Relaxed structures from a DFT study of BH2Cl adsorbed on Cu(111)

They can include metastable forms and reference structures, such as a clean host or a free molecule. Learned potentials proposed many of the starting structures, and made any amorphous part.

A slab (BClCu64H2), relaxed in rev-vdW-DF2 with the first 32 atoms held:
68
Lattice="10.2041 0 0 -5.102 8.837 0 0 0 22.5" pbc="T T F"
Cu 1.276 0.736 6
Cu 3.826 0.736 6
Cu 6.378 0.736 6
Cu 8.929 0.736 6
Cu 0 2.946 6
Cu 2.551 2.946 6
Cu 5.102 2.946 6
Cu 7.653 2.946 6
Cu -1.276 5.155 6
Cu 1.275 5.155 6
Cu 3.826 5.155 6
Cu 6.378 5.155 6
Cu -2.551 7.364 6
Cu 0 7.364 6
Cu 2.551 7.364 6
Cu 5.102 7.364 6
Cu 0 0 8.083
Cu 2.551 0 8.083
Cu 5.102 0 8.083
Cu 7.653 0 8.083
Cu -1.276 2.209 8.083
Cu 1.275 2.209 8.083
Cu 3.826 2.209 8.083
Cu 6.378 2.209 8.083
Cu -2.551 4.418 8.083
Cu 0 4.418 8.083
Cu 2.551 4.418 8.083
Cu 5.102 4.418 8.083
Cu -3.827 6.628 8.083
Cu -1.276 6.628 8.083
Cu 1.276 6.628 8.083
Cu 3.826 6.628 8.083
Cu 5.067 1.496 10.139
Cu 7.617 1.496 10.139
Cu 6.342 3.707 10.133
Cu -2.59 5.91 10.132
Cu -0.038 5.911 10.14
Cu 2.518 5.909 10.143
Cu 5.071 5.91 10.131
Cu -1.313 8.117 10.138
Cu 1.24 8.121 10.146
Cu 3.794 8.117 10.141
Cu -0.03 1.497 10.177
Cu 2.509 1.497 10.171
Cu -1.295 3.694 10.163
Cu 1.24 3.696 10.176
Cu 3.777 3.697 10.161
Cu -3.864 8.137 10.163
Cu 3.817 0.738 12.176
Cu 8.842 0.742 12.171
Cu 6.331 0.761 12.207
Cu 5.069 2.973 12.184
Cu 7.59 2.973 12.189
Cu -1.332 5.198 12.193
Cu 1.223 5.227 12.18
Cu 3.786 5.196 12.184
Cu 6.331 5.182 12.196
Cu -2.59 7.376 12.191
Cu -0.045 7.392 12.209
Cu 2.504 7.391 12.208
Cu 5.048 7.379 12.186
Cu 1.241 0.734 12.28
Cu -0.071 2.999 12.286
Cu 2.513 2.979 12.271
B 1.124 2.172 13.88
H 1.094 0.951 14.119
H 0.052 2.754 14.128
Cl 2.542 2.995 14.745

A slab (BClCu64H2), relaxed in rev-vdW-DF2 with the first 32 atoms held:
68
Lattice="10.2041 0 0 -5.102 8.837 0 0 0 22.5" pbc="T T F"
Cu 1.276 0.736 6
Cu 3.826 0.736 6
Cu 6.378 0.736 6
Cu 8.929 0.736 6
Cu 0 2.946 6
Cu 2.551 2.946 6
Cu 5.102 2.946 6
Cu 7.653 2.946 6
Cu -1.276 5.155 6
Cu 1.275 5.155 6
Cu 3.826 5.155 6
Cu 6.378 5.155 6
Cu -2.551 7.364 6
Cu 0 7.364 6
Cu 2.551 7.364 6
Cu 5.102 7.364 6
Cu 0 0 8.083
Cu 2.551 0 8.083
Cu 5.102 0 8.083
Cu 7.653 0 8.083
Cu -1.276 2.209 8.083
Cu 1.275 2.209 8.083
Cu 3.826 2.209 8.083
Cu 6.378 2.209 8.083
Cu -2.551 4.418 8.083
Cu 0 4.418 8.083
Cu 2.551 4.418 8.083
Cu 5.102 4.418 8.083
Cu -3.827 6.628 8.083
Cu -1.276 6.628 8.083
Cu 1.276 6.628 8.083
Cu 3.826 6.628 8.083
Cu -0.036 1.492 10.135
Cu 2.513 1.49 10.134
Cu 5.068 1.491 10.146
Cu 7.62 1.492 10.136
Cu 3.792 3.702 10.144
Cu 6.344 3.702 10.146
Cu 5.068 5.915 10.134
Cu -3.864 8.122 10.13
Cu 3.792 8.122 10.135
Cu -1.315 3.71 10.158
Cu 1.24 3.712 10.156
Cu -2.574 5.904 10.158
Cu -0.037 5.913 10.201
Cu 2.507 5.907 10.156
Cu -1.299 8.114 10.158
Cu 1.232 8.12 10.158
Cu 1.227 0.764 12.197
Cu 3.776 0.78 12.19
Cu 6.335 0.781 12.195
Cu 8.88 0.764 12.204
Cu -0.051 2.931 12.181
Cu 2.512 2.962 12.185
Cu 5.054 2.973 12.207
Cu 7.593 2.96 12.195
Cu 3.793 5.181 12.185
Cu 6.314 5.177 12.19
Cu -2.636 7.413 12.168
Cu 2.538 7.415 12.181
Cu 5.054 7.392 12.197
Cu -1.346 5.159 12.281
Cu 1.233 5.179 12.274
Cu -0.038 7.423 12.281
B -0.158 5.983 13.88
H -1.232 5.4 14.122
H -0.188 7.204 14.12
Cl 1.259 5.164 14.75
